Relaxed structures from a DFT study of interstitial H in amorphous In-Ga-Zn oxide (In:Ga:Zn = 5:1:6)

They can include metastable forms and reference structures, such as a clean host or a free molecule. Learned potentials proposed many of the starting structures, and made any amorphous part.

A periodic cell (Ga6HIn30O90Zn36, charge +1), relaxed in r2SCAN:
163
Lattice="12.7547 0 0 0 12.7547 0 0 0 12.7547" pbc="T T T"
In 1.278 11.579 0.013
O 7.309 0.756 0.11
Zn 12.423 8.421 0.053
In 8.795 2.311 0.169
O 2.032 1.045 0.259
Zn 4.64 10.036 0.425
O 0.903 4.311 0.455
Zn 10.282 6.054 0.469
Zn 9.781 9.447 0.636
O 6.898 3.252 0.661
In 11.777 3.432 0.711
O 3.148 11.325 1.095
Zn 3.159 4.987 1.348
In 6.534 5.14 1.364
O 7.019 7.327 1.407
O 9.963 7.718 1.633
O 3.527 8.552 1.573
O 9.061 11.087 1.552
O 12.736 12.092 1.647
Zn 0.505 5.76 1.747
O 0.35 7.752 1.726
O 4.698 1.043 1.754
In 10.612 0.304 1.937
In 6.755 1.135 2.081
In 1.17 1.312 2.145
O 11.993 1.996 2.127
O 11.456 5.133 2.126
O 5.968 9.87 2.121
O 8.892 1.725 2.291
O 4.781 5.568 2.422
In 5.23 7.802 2.503
O 8.235 5.026 2.605
O 2.337 2.926 2.713
O 2.1 5.793 2.804
H 5.388 10.344 2.786
Zn 7.784 10.439 2.935
Ga 2.905 11.211 2.888
In 8.442 7.063 3.071
In 11.526 7.84 3.126
In 2.031 7.918 3.114
In 4.28 2.527 3.294
O 6.328 2.752 3.41
O 1.689 9.986 3.537
O 7.169 12.271 3.462
O 11.19 9.779 3.642
In 12.656 11.256 3.59
O 1.852 12.662 3.615
In 8.333 3.249 3.73
O 4.351 10.894 3.94
O 10.763 12.565 3.903
Zn 1.763 4.224 4.045
Ga 11.242 4.856 3.987
O 6.449 6.887 4.112
O 8.226 8.97 4.215
O 10.272 6.527 4.261
O 3.802 7.807 4.329
Zn 8.75 0.096 4.505
O 10.154 3.582 4.614
O 0.384 7.622 4.56
Zn 5.545 12.306 4.58
In 4.666 5.819 4.712
O 4.256 1.101 4.841
O 0.12 4.718 4.834
O 3.646 4.045 4.858
Zn 9.787 9.904 5.034
Ga 2.577 0.426 5.264
O 8.298 1.774 5.435
In 3.527 9.653 5.538
Zn -0.001 9.212 5.647
O 12.713 11.238 5.742
In 6.801 8.023 5.804
O 9.246 11.557 5.934
Zn 11.1 12.295 5.854
O 1.79 1.867 6.034
Zn 0.473 6.267 6.007
Zn 10.04 2.404 6.188
Zn 10.115 7.064 6.166
O 5.515 9.535 6.221
O 10.888 8.872 6.309
Zn 3.464 2.844 6.423
O 2.99 11.736 6.38
O 6.223 12.479 6.367
O 1.75 9.231 6.599
O 5.141 6.466 6.708
O 6.532 3.823 6.839
O 8.255 6.881 6.802
O 11.247 1.111 6.906
In 6.675 1.758 6.868
O 11.56 6.181 7.049
Zn 8.156 4.845 7.202
Zn 0.33 1.809 7.293
Zn 1.268 11.221 7.331
Zn 7.834 11.725 7.254
Zn 4.518 12.427 7.385
O 9.695 3.787 7.505
O 1.758 6.51 7.543
Zn 3.595 7.167 7.714
O 4.606 1.587 7.762
Ga 11.235 4.651 7.925
O 3.446 3.927 8.031
O 0.037 3.607 8.148
Zn 5.75 9.8 8.143
Zn 10.912 8.996 8.179
O 0.592 0.091 8.314
In 5.472 4.937 8.292
Zn 1.153 8.316 8.265
O 7.623 10.147 8.295
O 7.444 0.65 8.542
Zn 1.761 4.777 8.5
Zn 11.367 12.6 8.542
O 4.05 8.865 8.6
Zn 8.022 7.221 8.825
O 4.845 11.401 9.01
O 7.576 5.326 9.085
O 1.384 10.239 9.124
O 10.785 10.789 9.12
Ga 3.925 2.443 9.268
O 9.642 8.112 9.39
O 12.344 8.224 9.387
O 4.286 6.295 9.463
Zn 8.792 1.079 9.831
O 10.667 1.148 9.8
O 10.932 4.992 9.781
Zn 1.562 0.197 9.965
O 2.361 1.962 10.05
In 8.8 9.962 10.046
In 3.268 10.303 10.025
Zn 12.418 3.645 10.117
O 5.077 3.724 10.056
Zn 5.008 7.965 10.135
O 6.877 8.168 10.085
In 6.209 12.422 10.164
O 1.456 4.583 10.435
Zn 10.999 7.029 10.381
In 12.413 10.138 10.437
In 8.979 4.603 10.564
O 8.195 11.933 10.685
O 4.98 1.2 10.909
O 8.107 2.701 10.852
O 2.765 11.957 11.179
O 12.733 12.213 11.178
In 4.105 5.356 11.296
Ga 11.534 0.843 11.367
O 4.112 9.029 11.514
O 12.506 2.427 11.606
In 6.043 2.821 11.642
O 9.072 6.375 11.685
Zn 0.88 5.823 11.769
In 1.947 2.886 11.907
In 7.356 7.497 12.034
O 11.116 9.575 12.014
O 5.997 5.803 12.124
O 11.94 6.626 12.081
O 1.177 9.543 12.088
O 8.216 9.472 12.114
O 5.612 11.457 12.19
O 2.645 6.376 12.443
O 3.788 3.737 12.629
O 10.005 4.009 12.596
Zn 2.618 8.283 12.593
In 4.075 0.237 12.663
O 10.305 0.805 12.707
In 7.706 11.479 12.716

A periodic cell (Ga6HIn30O90Zn36, charge +1), relaxed in HSE06:
163
Lattice="12.7547 0 0 0 12.7547 0 0 0 12.7547" pbc="T T T"
In 1.288 11.584 0.018
O 7.343 0.764 0.123
Zn 12.42 8.422 0.054
In 8.802 2.327 0.176
O 2.049 1.055 0.254
O 0.906 4.326 0.445
Zn 4.63 10.049 0.44
Zn 10.293 6.063 0.456
O 6.913 3.289 0.613
Zn 9.757 9.435 0.614
In 11.797 3.448 0.698
O 3.145 11.337 1.11
Zn 3.158 5.02 1.33
In 6.531 5.153 1.346
O 7.016 7.338 1.401
O 8.978 11.014 1.54
O 9.961 7.713 1.635
O 3.508 8.537 1.589
O 4.72 1.056 1.733
O 0.332 7.748 1.734
O 0.003 12.13 1.653
Zn 0.5 5.765 1.751
In 10.674 0.434 1.974
In 6.766 1.121 2.075
In 1.215 1.309 2.141
O 12.063 2.052 2.14
O 11.456 5.128 2.119
O 5.912 9.847 2.158
O 8.901 1.751 2.288
O 4.785 5.577 2.406
In 5.213 7.78 2.489
O 8.193 5.036 2.624
O 2.365 2.913 2.721
O 2.099 5.802 2.798
H 5.331 10.305 2.825
Zn 7.732 10.411 2.927
Ga 2.885 11.2 2.899
In 8.433 7.065 3.056
In 11.516 7.841 3.127
In 2.014 7.921 3.12
In 4.298 2.518 3.288
O 6.338 2.741 3.377
O 1.644 9.986 3.488
O 7.15 12.269 3.455
In 12.638 11.255 3.567
O 1.862 12.664 3.618
In 8.324 3.255 3.722
O 11.198 9.77 3.656
O 10.749 12.557 3.879
Zn 1.773 4.223 4.027
Ga 11.241 4.852 3.974
O 4.321 10.88 3.965
O 6.42 6.89 4.104
O 10.269 6.523 4.247
O 8.214 8.947 4.222
O 3.776 7.805 4.34
Zn 8.721 0.088 4.507
O 10.149 3.574 4.581
O 0.375 7.626 4.555
Zn 5.534 12.305 4.581
In 4.647 5.834 4.707
O 4.258 1.102 4.829
O 3.666 4.051 4.845
O 0.122 4.724 4.81
Zn 9.779 9.89 5.035
Ga 2.587 0.425 5.261
O 8.286 1.777 5.43
Zn 12.745 9.23 5.623
In 3.54 9.642 5.562
O 12.711 11.252 5.714
In 6.8 7.997 5.79
Zn 11.096 12.305 5.831
O 9.243 11.553 5.921
O 1.805 1.863 6.035
Zn 0.461 6.268 6.002
Zn 10.035 2.406 6.171
Zn 10.115 7.063 6.154
O 10.884 8.871 6.317
O 5.512 9.484 6.252
Zn 3.473 2.851 6.414
O 2.999 11.744 6.383
O 6.225 12.48 6.369
O 1.749 9.254 6.587
O 5.139 6.43 6.705
O 8.248 6.883 6.801
O 11.243 1.106 6.899
In 6.688 1.744 6.888
O 6.539 3.797 6.878
O 11.553 6.173 7.044
Zn 8.155 4.841 7.217
Zn 0.33 1.806 7.276
Zn 1.271 11.229 7.32
Zn 7.833 11.713 7.253
Zn 4.525 12.428 7.396
O 9.706 3.794 7.478
O 1.759 6.519 7.546
Zn 3.61 7.137 7.725
O 4.615 1.589 7.766
Ga 11.236 4.648 7.921
O 3.45 3.925 8.033
O 0.03 3.605 8.142
Zn 10.913 9.006 8.187
Zn 5.749 9.77 8.172
O 0.601 0.095 8.317
In 5.483 4.923 8.303
Zn 1.176 8.334 8.265
O 7.616 10.168 8.337
Zn 1.761 4.782 8.499
O 7.444 0.643 8.551
O 4.026 8.848 8.624
Zn 11.385 12.614 8.559
Zn 8.019 7.224 8.832
O 4.845 11.389 9.019
O 7.586 5.319 9.094
O 1.391 10.253 9.137
O 10.792 10.793 9.137
Ga 3.924 2.455 9.254
O 9.639 8.118 9.397
O 12.356 8.245 9.381
O 4.291 6.261 9.472
Zn 8.791 1.071 9.847
O 10.668 1.128 9.83
O 10.922 4.987 9.773
Zn 1.566 0.201 9.977
In 8.826 9.978 10.046
In 3.267 10.307 10.032
O 2.392 1.954 10.07
Zn 12.415 3.641 10.11
O 5.093 3.702 10.061
O 6.837 8.135 10.076
Zn 4.971 7.947 10.159
In 6.213 12.397 10.161
O 1.439 4.569 10.426
Zn 11.023 7.034 10.357
In 12.419 10.14 10.447
In 8.985 4.609 10.569
O 8.188 11.937 10.695
O 5.014 1.172 10.929
O 8.135 2.707 10.854
O 2.772 11.952 11.191
O 12.74 12.213 11.194
In 4.124 5.339 11.303
Ga 11.545 0.844 11.389
O 4.102 9.051 11.522
O 12.517 2.428 11.607
In 6.083 2.782 11.616
O 9.044 6.353 11.7
Zn 0.895 5.822 11.758
In 1.951 2.893 11.904
In 7.355 7.503 12.018
O 11.12 9.581 12.014
O 5.971 5.853 12.14
O 11.948 6.632 12.063
O 8.208 9.467 12.063
O 1.169 9.557 12.105
O 5.623 11.462 12.212
O 2.655 6.386 12.411
O 3.767 3.75 12.622
O 10.025 4 12.596
Zn 2.62 8.291 12.601
In 4.081 0.235 12.666
O 10.34 0.844 12.749
In 7.702 11.476 12.711

A periodic cell (Ga6HIn30O90Zn36, charge +1), relaxed in r2SCAN:
163
Lattice="12.7547 0 0 0 12.7547 0 0 0 12.7547" pbc="T T T"
In 7.556 11.354 0.034
In 1.281 11.59 0.005
Zn 12.449 8.424 0.057
O 7.332 0.664 0.156
O 1.999 1.055 0.237
In 8.777 2.271 0.199
Zn 4.698 10.103 0.362
O 0.911 4.286 0.5
Zn 10.294 6.041 0.5
Zn 9.81 9.456 0.637
O 6.895 3.216 0.756
In 11.768 3.38 0.761
O 3.171 11.355 1.065
Zn 3.042 4.62 1.476
In 6.441 5.13 1.466
O 6.896 7.277 1.473
O 3.59 8.593 1.625
O 6.25 10.034 1.64
O 9.163 11.139 1.555
O 12.693 12.011 1.62
O 4.679 1.157 1.722
O 9.944 7.731 1.663
In 10.549 0.101 1.833
Zn 0.509 5.766 1.773
O 0.329 7.755 1.755
In 6.737 1.103 2.08
In 1.218 1.312 2.143
O 12.007 1.903 2.142
O 11.457 5.118 2.132
O 8.945 1.641 2.293
O 4.744 4.815 2.622
O 2.355 2.943 2.74
O 8.161 5.012 2.712
In 5.378 8.389 2.67
O 2.127 5.775 2.826
Ga 3.001 11.13 2.847
Zn 7.751 10.462 2.88
In 8.405 7.057 3.073
In 2.053 7.896 3.089
In 11.499 7.918 3.152
In 4.385 2.668 3.337
O 1.739 9.958 3.522
O 7.104 12.229 3.455
O 6.443 2.503 3.622
O 11.158 9.9 3.624
In 0.032 11.23 3.587
O 1.89 12.612 3.57
In 8.395 3.179 3.723
O 11.127 0.089 3.922
H 11.419 1.021 3.893
O 4.395 10.732 3.936
Ga 11.236 4.877 3.994
O 6.325 6.98 4.05
Zn 1.746 4.199 4.125
O 8.174 8.973 4.155
O 10.262 6.538 4.27
O 3.777 7.829 4.345
O 10.255 3.478 4.544
Zn 5.444 12.256 4.531
In 4.568 5.829 4.612
O 0.361 7.667 4.562
Zn 8.256 0.114 4.813
O 4.24 1.085 4.784
O 0.105 4.759 4.862
O 3.567 4.058 4.988
Zn 9.712 9.878 5.005
Ga 2.574 0.437 5.224
O 8.337 1.841 5.58
In 3.503 9.645 5.577
Zn 12.723 9.217 5.693
O 12.71 11.227 5.746
In 6.693 7.919 5.875
O 9.228 11.576 5.883
Zn 11.07 12.232 5.883
O 1.757 1.855 6.011
Zn 0.473 6.312 6.018
Zn 10.097 2.433 6.228
Zn 10.085 7.072 6.176
O 5.513 9.532 6.233
O 10.831 8.903 6.3
O 6.302 12.522 6.29
O 2.998 11.749 6.357
Zn 3.406 2.838 6.495
O 1.727 9.241 6.626
O 5.109 6.463 6.674
O 8.232 6.881 6.825
O 11.263 1.084 6.885
In 6.66 1.809 6.93
O 6.513 3.859 6.888
O 11.565 6.263 7.079
Zn 8.139 4.852 7.249
Zn 0.325 1.817 7.309
Zn 1.277 11.231 7.337
Zn 7.843 11.729 7.339
Zn 4.554 12.441 7.327
O 9.73 3.869 7.446
O 1.754 6.52 7.561
Zn 3.588 7.18 7.721
O 4.611 1.593 7.771
Ga 11.247 4.72 7.937
O 0.017 3.628 8.149
O 3.434 3.92 8.09
Zn 5.765 9.822 8.147
Zn 10.893 8.991 8.183
O 0.587 0.09 8.306
In 5.434 4.957 8.316
Zn 1.155 8.32 8.298
O 7.647 10.123 8.315
Zn 1.756 4.782 8.524
Zn 11.363 12.602 8.543
O 7.455 0.641 8.558
O 4.063 8.886 8.594
Zn 8.019 7.216 8.891
O 4.863 11.44 8.965
O 7.577 5.327 9.128
O 1.4 10.246 9.137
O 10.782 10.793 9.114
Ga 3.967 2.429 9.331
O 9.638 8.118 9.414
O 12.332 8.239 9.393
O 4.263 6.321 9.483
O 10.646 1.158 9.777
O 10.897 5.021 9.794
Zn 1.56 0.197 9.949
Zn 8.77 1.034 9.93
O 2.342 1.966 10.011
In 3.298 10.346 10.016
Zn 12.365 3.682 10.124
O 5.067 3.78 10.082
Zn 5.004 7.985 10.135
In 8.811 9.97 10.094
O 6.872 8.146 10.163
In 6.193 12.473 10.178
O 1.402 4.594 10.449
Zn 10.99 7.055 10.416
In 12.421 10.148 10.437
In 8.961 4.604 10.63
O 8.165 11.91 10.736
O 4.977 1.297 10.887
O 8.074 2.697 10.901
O 2.759 11.989 11.165
O 12.73 12.222 11.163
Ga 11.54 0.86 11.332
In 4.06 5.403 11.346
O 4.12 9.064 11.504
O 12.486 2.451 11.598
In 6.003 2.938 11.712
In 1.899 2.885 11.85
Zn 0.865 5.835 11.801
O 9.041 6.37 11.755
O 11.126 9.556 11.998
O 5.532 11.546 12.041
O 11.921 6.63 12.106
In 7.316 7.477 12.122
O 8.245 9.44 12.141
O 1.187 9.553 12.11
O 5.987 5.701 12.178
O 2.594 6.445 12.408
O 3.742 3.704 12.584
O 10.002 3.986 12.637
Zn 2.668 8.329 12.628
In 4.061 0.307 12.652
O 10.332 0.843 12.674

A periodic cell (Ga6HIn30O90Zn36, charge +1), relaxed in HSE06:
163
Lattice="12.7547 0 0 0 12.7547 0 0 0 12.7547" pbc="T T T"
In 7.586 11.386 0.016
In 1.29 11.586 0.005
Zn 12.466 8.424 0.057
O 7.358 0.69 0.155
O 2.006 1.057 0.237
In 8.797 2.292 0.208
Zn 4.714 10.13 0.367
O 0.908 4.293 0.498
Zn 10.317 6.053 0.487
Zn 9.81 9.46 0.627
O 6.916 3.25 0.714
In 11.784 3.382 0.769
O 3.175 11.362 1.073
Zn 3.036 4.597 1.486
In 6.439 5.132 1.464
O 6.913 7.272 1.477
O 9.155 11.154 1.541
O 12.697 12.008 1.61
O 4.703 1.183 1.687
O 9.953 7.735 1.663
O 3.577 8.571 1.65
O 6.226 10.004 1.661
In 10.549 0.105 1.82
Zn 0.509 5.765 1.781
O 0.321 7.746 1.766
In 6.745 1.107 2.067
In 1.23 1.304 2.134
O 12.029 1.9 2.13
O 11.461 5.108 2.135
O 8.95 1.655 2.285
O 4.746 4.812 2.618
In 5.373 8.353 2.644
O 2.364 2.926 2.742
O 8.13 5.025 2.737
O 2.13 5.774 2.829
Ga 2.986 11.118 2.849
Zn 7.73 10.462 2.864
In 8.41 7.064 3.061
In 2.04 7.891 3.102
In 11.498 7.92 3.153
In 4.393 2.667 3.326
O 7.088 12.238 3.44
O 1.71 9.954 3.485
O 6.448 2.514 3.579
O 11.169 9.893 3.63
In 0.025 11.23 3.568
O 1.885 12.613 3.564
In 8.391 3.183 3.71
H 11.442 1.02 3.839
O 11.134 0.098 3.887
Ga 11.232 4.878 3.993
O 6.29 6.985 4.042
O 4.359 10.743 3.962
Zn 1.748 4.189 4.121
O 8.178 8.964 4.127
O 10.264 6.542 4.259
O 3.742 7.819 4.368
O 10.237 3.488 4.533
Zn 5.434 12.262 4.525
In 4.537 5.832 4.596
O 0.352 7.67 4.565
Zn 8.223 0.115 4.819
O 4.238 1.09 4.762
O 0.103 4.761 4.85
O 3.573 4.056 4.98
Zn 9.703 9.867 5
Ga 2.579 0.439 5.211
O 8.311 1.847 5.575
In 3.502 9.64 5.582
Zn 12.711 9.233 5.675
O 12.702 11.238 5.72
Zn 11.064 12.251 5.846
In 6.652 7.864 5.88
O 9.22 11.578 5.865
O 1.77 1.851 6.01
Zn 0.458 6.311 6.021
Zn 10.079 2.433 6.216
Zn 10.078 7.075 6.169
O 10.821 8.904 6.307
O 5.495 9.48 6.252
O 6.302 12.525 6.291
O 3.002 11.763 6.353
Zn 3.411 2.846 6.499
O 1.723 9.264 6.619
O 5.103 6.423 6.669
O 8.215 6.885 6.827
O 11.252 1.08 6.878
O 6.518 3.836 6.939
In 6.67 1.798 6.958
O 11.55 6.25 7.075
Zn 0.318 1.811 7.29
Zn 8.138 4.85 7.272
Zn 1.278 11.24 7.324
Zn 7.845 11.719 7.335
Zn 4.551 12.448 7.333
O 9.731 3.869 7.435
O 1.754 6.526 7.573
Zn 3.603 7.148 7.741
O 4.62 1.597 7.779
Ga 11.242 4.712 7.936
O 0.006 3.623 8.145
O 3.44 3.914 8.107
Zn 10.882 9.014 8.191
Zn 5.747 9.812 8.155
O 0.591 0.094 8.306
In 5.442 4.937 8.338
Zn 1.173 8.338 8.299
O 7.626 10.141 8.349
Zn 1.754 4.779 8.533
O 7.453 0.634 8.569
O 4.047 8.867 8.624
Zn 11.375 12.614 8.554
Zn 8.017 7.218 8.909
O 4.853 11.434 8.972
O 7.587 5.328 9.145
O 1.404 10.26 9.149
O 10.781 10.801 9.133
Ga 3.974 2.429 9.337
O 9.633 8.13 9.428
O 12.337 8.264 9.381
O 4.29 6.295 9.499
O 10.651 1.15 9.796
O 10.887 5.017 9.788
Zn 8.774 1.035 9.938
Zn 1.561 0.197 9.957
O 2.368 1.954 10.035
In 3.29 10.342 10.026
Zn 12.352 3.668 10.121
O 5.085 3.761 10.102
In 8.806 9.973 10.097
Zn 4.992 7.977 10.161
O 6.861 8.135 10.184
In 6.19 12.448 10.172
O 1.374 4.57 10.444
Zn 11.02 7.06 10.387
In 12.421 10.153 10.443
In 8.969 4.613 10.64
O 8.159 11.91 10.731
O 4.998 1.276 10.889
O 8.104 2.708 10.904
O 2.768 11.984 11.174
O 12.737 12.221 11.171
Ga 11.548 0.858 11.346
In 4.084 5.391 11.366
O 4.129 9.094 11.515
O 12.49 2.446 11.607
In 6.045 2.887 11.691
In 1.893 2.888 11.848
Zn 0.879 5.83 11.79
O 9.021 6.352 11.776
O 11.147 9.571 12.011
O 11.932 6.639 12.089
In 7.324 7.482 12.131
O 8.241 9.456 12.137
O 1.195 9.562 12.117
O 5.562 11.572 12.063
O 5.964 5.757 12.21
O 2.602 6.466 12.349
In 4.059 0.309 12.65
O 3.715 3.712 12.579
O 10.03 3.98 12.639
Zn 2.688 8.337 12.636
O 10.334 0.846 12.678

A periodic cell (Ga6HIn30O90Zn36, charge +1), relaxed in r2SCAN:
163
Lattice="12.7547 0 0 0 12.7547 0 0 0 12.7547" pbc="T T T"
Zn 12.444 8.42 0.046
In 7.5 11.247 0.038
O 2.046 1.097 0.205
In 8.793 2.277 0.229
O 7.538 0.554 0.255
O 10.647 1.113 0.258
Zn 4.65 10.111 0.36
O 0.877 4.258 0.483
Zn 10.312 6.007 0.484
Zn 9.784 9.363 0.602
O 6.883 3.138 0.782
In 11.755 3.3 0.751
O 3.193 11.377 1.07
O 6.875 7.228 1.427
Zn 3.069 4.616 1.478
In 6.453 5.081 1.473
O 9.926 7.688 1.648
O 3.567 8.592 1.597
O 6.226 9.994 1.627
O 9.091 11.01 1.56
O 0.092 12.194 1.591
O 4.687 1.14 1.743
O 0.312 7.714 1.73
Zn 0.497 5.723 1.771
In 10.255 12.716 1.98
In 6.735 1.104 2.076
In 1.353 1.255 2.147
O 11.431 5.094 2.097
O 8.935 1.675 2.355
O 12.345 2.337 2.535
O 4.759 4.821 2.63
In 5.348 8.328 2.623
O 2.425 2.95 2.706
O 8.158 4.992 2.717
O 2.128 5.773 2.802
Ga 2.981 11.107 2.85
Zn 7.669 10.412 2.93
H 11.76 1.788 3.105
In 8.401 7.04 3.06
In 2.024 7.9 3.075
In 11.494 7.911 3.133
In 4.404 2.672 3.369
O 1.658 9.966 3.427
In 12.74 11.316 3.536
O 7.096 12.214 3.454
O 6.443 2.484 3.646
O 11.161 9.89 3.581
O 1.956 12.6 3.607
O 11.219 0.1 3.778
In 8.373 3.191 3.786
O 4.373 10.726 3.948
Ga 11.243 4.871 3.965
O 6.321 6.976 4.025
Zn 1.733 4.173 4.082
O 10.26 6.532 4.247
O 8.182 8.951 4.181
O 3.763 7.835 4.321
O 0.354 7.675 4.548
Zn 5.425 12.257 4.532
O 10.235 3.518 4.579
In 4.552 5.839 4.61
Zn 8.204 0.112 4.85
O 4.252 1.099 4.835
O 0.112 4.774 4.831
O 3.553 4.066 4.982
Zn 9.747 9.917 4.988
Ga 2.587 0.42 5.261
O 8.336 1.845 5.604
Zn 12.723 9.272 5.625
In 3.524 9.637 5.6
O 12.701 11.267 5.724
Zn 11.084 12.393 5.694
In 6.726 7.932 5.839
O 9.25 11.601 5.87
O 1.758 1.842 6.026
Zn 0.466 6.322 5.994
Zn 10.093 7.077 6.149
Zn 10.109 2.436 6.229
O 5.538 9.534 6.222
O 10.84 8.902 6.275
O 6.327 12.52 6.286
O 3.013 11.739 6.394
Zn 3.404 2.833 6.478
O 1.721 9.248 6.593
O 5.109 6.477 6.654
O 8.238 6.867 6.806
O 11.237 1.083 6.936
In 6.662 1.812 6.946
O 6.516 3.865 6.864
O 11.561 6.248 7.06
Zn 8.151 4.843 7.237
Zn 0.318 1.805 7.31
Zn 1.24 11.244 7.315
Zn 7.88 11.721 7.34
Zn 4.58 12.437 7.332
O 9.726 3.842 7.489
O 1.749 6.529 7.539
Zn 3.58 7.188 7.696
O 4.63 1.588 7.78
Ga 11.252 4.711 7.925
O 0.027 3.627 8.142
O 3.434 3.926 8.062
Zn 5.782 9.822 8.137
Zn 10.892 8.998 8.156
O 0.566 0.093 8.324
In 5.433 4.973 8.28
Zn 1.142 8.334 8.262
O 7.664 10.107 8.304
Zn 1.759 4.791 8.496
O 7.461 0.632 8.566
O 4.058 8.903 8.557
Zn 11.335 12.603 8.555
Zn 8.026 7.202 8.865
O 4.887 11.437 8.973
O 7.585 5.31 9.117
O 1.39 10.252 9.116
O 10.771 10.782 9.12
Ga 3.966 2.444 9.308
O 9.64 8.107 9.393
O 12.331 8.244 9.372
O 4.253 6.332 9.457
O 10.922 5.013 9.786
Zn 1.554 0.205 9.95
O 10.614 1.062 9.918
Zn 8.744 1.016 9.954
O 2.362 1.965 10.002
O 5.057 3.796 10.037
In 3.289 10.358 9.984
Zn 12.398 3.685 10.114
Zn 4.983 8.003 10.107
O 6.851 8.09 10.142
In 8.83 9.963 10.081
In 6.19 12.487 10.194
O 1.437 4.61 10.435
Zn 11.001 7.045 10.381
In 12.42 10.145 10.428
In 8.987 4.581 10.599
O 8.147 11.876 10.753
O 5.031 1.334 10.933
O 8.081 2.688 10.932
O 2.772 11.996 11.149
O 12.734 12.205 11.181
In 4.036 5.41 11.309
Ga 11.572 0.84 11.439
O 4.107 9.076 11.48
O 12.521 2.447 11.572
In 6.009 3.057 11.695
O 9.055 6.34 11.731
In 1.921 2.905 11.836
Zn 0.854 5.824 11.802
O 11.128 9.584 12.011
O 6.016 5.555 12.143
O 11.917 6.637 12.077
In 7.312 7.403 12.081
O 8.232 9.374 12.107
O 1.183 9.549 12.096
O 5.522 11.564 12.058
O 2.592 6.44 12.397
In 4.073 0.34 12.648
O 3.758 3.727 12.571
O 10.011 3.976 12.629
Zn 2.653 8.323 12.598
In 1.316 11.58 12.748

A periodic cell (Ga6HIn30O90Zn36, charge +1), relaxed in r2SCAN:
163
Lattice="12.7547 0 0 0 12.7547 0 0 0 12.7547" pbc="T T T"
Zn 12.449 8.413 0.041
In 7.551 11.37 0.043
In 1.266 11.611 0.038
O 7.318 0.689 0.191
In 8.758 2.291 0.231
O 1.967 1.083 0.275
Zn 4.685 10.12 0.394
O 0.912 4.288 0.479
Zn 10.294 6.067 0.478
In 11.767 3.404 0.733
Zn 9.796 9.468 0.651
O 6.897 3.252 0.782
O 3.155 11.369 1.097
Zn 3.057 4.589 1.503
In 6.438 5.151 1.495
O 6.92 7.274 1.495
O 9.136 11.139 1.54
O 3.593 8.576 1.623
O 12.689 12.124 1.649
O 4.675 1.183 1.714
Zn 0.571 5.775 1.722
O 0.351 7.742 1.722
O 9.933 7.707 1.667
O 6.236 10.04 1.679
In 10.545 0.167 1.912
In 6.715 1.069 2.13
O 11.508 5.166 2.137
In 1.15 1.332 2.185
O 8.9 1.679 2.331
O 11.947 2.035 2.254
O 4.745 4.81 2.644
In 5.37 8.399 2.692
O 2.328 2.954 2.757
O 8.146 5.008 2.814
O 2.143 5.779 2.838
Zn 7.761 10.471 2.895
Ga 2.941 11.166 2.887
In 8.405 7.071 3.103
In 11.519 7.848 3.123
In 2.053 7.923 3.088
In 4.35 2.648 3.362
O 1.65 9.983 3.47
O 7.191 12.248 3.521
H 10.986 2.655 3.576
O 11.176 9.787 3.649
In 12.662 11.268 3.593
O 1.845 12.637 3.603
O 6.394 2.484 3.664
In 8.329 3.176 3.755
O 10.779 12.606 3.929
Ga 11.317 4.925 3.987
O 4.352 10.764 3.963
O 6.314 6.989 4.059
O 10.5 3.249 4.224
Zn 1.751 4.22 4.15
O 8.181 8.969 4.177
O 10.272 6.473 4.31
O 3.768 7.846 4.358
Zn 8.759 0.102 4.526
O 0.376 7.633 4.544
In 4.558 5.838 4.622
Zn 5.517 12.228 4.565
O 4.242 1.056 4.789
O 0.112 4.748 4.939
O 3.562 4.061 5.01
Zn 9.729 9.904 5.017
Ga 2.572 0.428 5.242
O 8.41 1.824 5.48
Zn 12.715 9.22 5.644
In 3.498 9.656 5.608
O 12.718 11.239 5.747
In 6.707 7.931 5.881
Zn 11.092 12.254 5.874
O 1.773 1.855 6.035
Zn 0.525 6.353 6.04
O 9.233 11.559 5.954
Zn 10.119 2.366 6.219
Zn 10.122 7.082 6.21
O 5.507 9.525 6.245
O 10.844 8.914 6.309
O 2.97 11.745 6.39
O 6.227 12.489 6.354
Zn 3.419 2.834 6.519
O 1.703 9.228 6.618
O 5.138 6.442 6.68
In 6.67 1.753 6.839
O 8.249 6.899 6.822
O 11.272 1.083 6.926
O 6.557 3.81 6.878
O 9.872 4.111 6.922
O 11.651 6.378 7.147
Zn 8.156 4.85 7.2
Zn 0.345 1.807 7.323
Zn 1.253 11.225 7.347
Zn 7.825 11.73 7.285
Zn 4.506 12.457 7.367
O 1.792 6.522 7.581
Zn 3.626 7.166 7.739
O 4.613 1.609 7.779
Ga 11.292 4.767 7.859
O 0.012 3.631 8.121
O 3.456 3.929 8.111
Zn 10.912 9.004 8.189
Zn 5.736 9.842 8.156
O 0.571 0.09 8.333
In 5.466 4.922 8.313
Zn 1.15 8.319 8.302
O 7.601 10.17 8.354
O 7.455 0.664 8.546
Zn 1.771 4.78 8.528
O 4.045 8.889 8.608
Zn 11.348 12.594 8.572
Zn 8.023 7.205 8.879
O 4.823 11.446 8.998
O 7.625 5.289 9.077
O 1.389 10.254 9.147
O 10.775 10.793 9.146
Ga 3.986 2.427 9.349
O 9.633 8.128 9.396
O 12.339 8.247 9.42
O 4.317 6.313 9.484
O 10.825 4.957 9.702
O 10.626 1.162 9.803
Zn 8.746 1.034 9.936
Zn 1.55 0.202 9.967
O 2.35 1.967 10.016
In 3.275 10.349 10.044
Zn 12.329 3.666 10.088
O 5.094 3.776 10.107
Zn 5.007 8.002 10.143
In 8.795 9.977 10.09
O 6.879 8.118 10.156
In 6.19 12.469 10.169
O 1.36 4.574 10.428
Zn 10.968 7.053 10.388
In 12.417 10.155 10.459
In 8.931 4.605 10.656
O 8.16 11.93 10.754
O 4.967 1.287 10.898
O 8.067 2.697 10.932
O 2.737 12 11.194
O 12.71 12.23 11.192
Ga 11.52 0.865 11.359
In 4.087 5.412 11.351
O 4.128 9.077 11.518
O 12.468 2.464 11.59
O 9.043 6.391 11.725
In 1.892 2.889 11.845
In 5.984 2.906 11.757
Zn 0.862 5.844 11.756
O 11.122 9.555 12.024
O 11.908 6.617 12.067
In 7.316 7.491 12.131
O 8.232 9.446 12.137
O 1.185 9.575 12.126
O 5.528 11.556 12.062
O 5.993 5.732 12.203
O 2.582 6.464 12.351
O 3.74 3.715 12.588
Zn 2.666 8.339 12.63
In 4.038 0.307 12.669
O 9.98 4.025 12.669
O 10.364 0.918 12.751
